Relaxed crystal structures

CdBr2 (P63mc), relaxed in r2SCAN+rVV10:
{"group": "P6_3mc", "cell": {"a": 3.98, "c": 12.567}, "sites": [["Cd", "2b", "1/3", "2/3", 0], ["Br", "2a", 0, 0, 0.1247], ["Br", "2b", "1/3", "2/3", 0.3753]]}

CdIBr (P63mc), relaxed in r2SCAN+rVV10:
{"group": "P6_3mc", "cell": {"a": 4.128, "c": 13.156}, "sites": [["Cd", "2b", "1/3", "2/3", 0], ["Br", "2a", 0, 0, 0.1154], ["I", "2b", "1/3", "2/3", 0.3667]]}

Cd(NO3)Cl (Pc), relaxed in r2SCAN+rVV10:
{"group": "Pn", "cell": {"a": 6.082, "b": 6.832, "c": 4.626, "beta": 98.98}, "sites": [["Cd", "2a", 0, 0.2107, 0], ["Cl", "2a", 0.6591, 0.1185, -0.3779], ["N", "2a", 0.2449, 0.4106, 0.4971], ["O", "2a", 0.2841, 0.4246, 0.2412], ["O", "2a", 0.8108, 0.4623, 0.1836], ["O", "2a", 1.1336, 0.2665, 0.5631]]}

Cd(NO3)Cl (Pnma), relaxed in r2SCAN+rVV10:
{"group": "Pnma", "cell": {"a": 14.554, "b": 3.852, "c": 6.725}, "sites": [["Cd", "4c", 0.0968, 0.25, 0.1046], ["N", "4c", 0.2685, 0.25, 0.3506], ["Cl", "4c", 0.0106, 0.25, 0.7645], ["O", "4c", 0.1834, 0.25, 0.3823], ["O", "4c", 0.3021, 0.25, 0.1858], ["O", "4c", 0.3211, 0.25, 0.5077]]}

Cd(NO3)Br (Pc), relaxed in r2SCAN+rVV10:
{"group": "Pn", "cell": {"a": 6.185, "b": 7.123, "c": 4.574, "beta": 96.5}, "sites": [["Cd", "2a", 0, 0.2139, 0], ["Br", "2a", 0.6589, 0.1216, 0.5916], ["N", "2a", 0.2426, 0.4152, 0.473], ["O", "2a", 0.2797, 0.4267, 0.2118], ["O", "2a", 0.8128, 0.4656, 0.1589], ["O", "2a", 0.1286, 0.2798, 0.5468]]}

Cd(NO3)Br (P1), relaxed in r2SCAN+rVV10:
{"group": "P1", "cell": {"a": 4.177, "b": 6.196, "c": 7.381, "alpha": 89.41, "beta": 86.32, "gamma": 87.96}, "sites": [["Cd", "1a", 0, 0, 0], ["Cd", "1a", 0.4541, 0.4927, 0.4184], ["N", "1a", 0.03, 0.2051, 0.6151], ["N", "1a", 0.5464, 0.7062, 0.7799], ["Br", "1a", 0.4736, 0.2735, 0.1008], ["Br", "1a", 0.9484, 0.7604, 0.3051], ["O", "1a", 0.2904, 0.2678, 0.6648], ["O", "1a", 0.3583, 0.7347, 0.6558], ["O", "1a", 0.491, 0.817, 0.9258], ["O", "1a", 0.7791, 0.5812, 0.7667], ["O", "1a", 0.8663, 0.079, 0.7112], ["O", "1a", 0.9356, 0.2702, 0.4645]]}

Cd(NO3)Br (Pna21), relaxed in r2SCAN+rVV10:
{"group": "Pna2_1", "cell": {"a": 14.3, "b": 4.73, "c": 5.946}, "sites": [["Cd", "4a", 0.1104, 0.0543, 0], ["Br", "4a", 0.0596, 0.8001, 0.6064], ["N", "4a", 0.2045, 0.5196, 0.2214], ["O", "4a", 0.2125, 0.2652, 0.2716], ["O", "4a", 0.2585, 0.7029, 0.2963], ["O", "4a", 0.1395, 0.5899, 0.0886]]}

Cd(NO3)Br (Pna21), relaxed in r2SCAN+rVV10:
{"group": "Pna2_1", "cell": {"a": 14.513, "b": 5.956, "c": 4.597}, "sites": [["Cd", "4a", 0.1069, 0.1185, 0], ["Br", "4a", 0.056, 0.7507, 0.6723], ["N", "4a", 0.2065, 0.3564, 0.4528], ["O", "4a", 0.2117, 0.4046, 0.1908], ["O", "4a", 0.2629, 0.4264, 0.6356], ["O", "4a", 0.1418, 0.2285, 0.5338]]}

Cd(NO3)Br (P21), relaxed in r2SCAN+rVV10:
{"group": "P2_1", "cell": {"a": 4.314, "b": 6.223, "c": 7.168, "beta": 95.53}, "sites": [["Cd", "2a", 0.7877, 0, 0.2139], ["Br", "2a", 0.2481, 0.7437, 0.1091], ["N", "2a", 0.2678, 0.2956, 0.399], ["O", "2a", 0.3546, 0.24, 0.2446], ["O", "2a", 0.0114, 0.2286, 0.4457], ["O", "2a", 0.4291, 0.4173, 0.5059]]}

Cd(NO3)Cl (P21), relaxed in r2SCAN+rVV10:
{"group": "P2_1", "cell": {"a": 4.281, "b": 6.07, "c": 6.883, "beta": 95.76}, "sites": [["Cd", "2a", 0.7761, 0, 0.1984], ["Cl", "2a", 0.2375, 0.7608, 0.1067], ["N", "2a", 0.2692, 0.3065, 0.3914], ["O", "2a", 0.3566, 0.258, 0.2286], ["O", "2a", 0.0132, 0.2334, 0.4384], ["O", "2a", 0.4327, 0.4267, 0.5068]]}

Cd(NO3)Br (Cc), relaxed in r2SCAN+rVV10:
{"group": "Cc", "cell": {"a": 4.778, "b": 14.316, "c": 6.202, "beta": 91.75}, "sites": [["Cd", "4a", 0, 0.1157, 0], ["Br", "4a", 0.0244, 0.0653, 0.5879], ["N", "4a", 0.5406, 0.1984, 0.2095], ["O", "4a", 0.7939, 0.216, 0.2439], ["O", "4a", 0.3547, 0.2411, 0.3022], ["O", "4a", 0.4774, 0.1343, 0.0738]]}

Cd(NO3)Cl (Pna21), relaxed in r2SCAN+rVV10:
{"group": "Pna2_1", "cell": {"a": 13.807, "b": 4.854, "c": 5.677}, "sites": [["Cd", "4a", 0.111, 0.03, 0], ["Cl", "4a", 0.0613, 0.8555, 0.5854], ["N", "4a", 0.1988, 0.5103, 0.2134], ["O", "4a", 0.2112, 0.2644, 0.2697], ["O", "4a", 0.2531, 0.6954, 0.2872], ["O", "4a", 0.1296, 0.5691, 0.0766]]}

Cd(NO3)Br (Pc), relaxed in HSE06+D3:
{"group": "Pn", "cell": {"a": 6.271, "b": 7.084, "c": 4.648, "beta": 97.13}, "sites": [["Cd", "2a", 0, 0.2146, 0], ["Br", "2a", 0.6519, 0.1196, 0.6194], ["N", "2a", 0.2356, 0.4158, 0.4834], ["O", "2a", 0.2698, 0.4243, 0.2278], ["O", "2a", 0.8083, 0.4642, 0.1613], ["O", "2a", 0.1237, 0.2834, 0.5585]]}

CdSeO4 (Pmn21), relaxed in r2SCAN+rVV10:
{"group": "Pmn2_1", "cell": {"a": 6.602, "b": 4.877, "c": 4.915}, "sites": [["Cd", "2a", 0, 0.1078, 0], ["Se", "2a", 0, 0.6482, 0.5327], ["O", "2a", 0, 0.3198, 0.5982], ["O", "2a", 0, 0.6863, 0.2011], ["O", "4b", 0.1957, 0.8028, 0.6786]]}
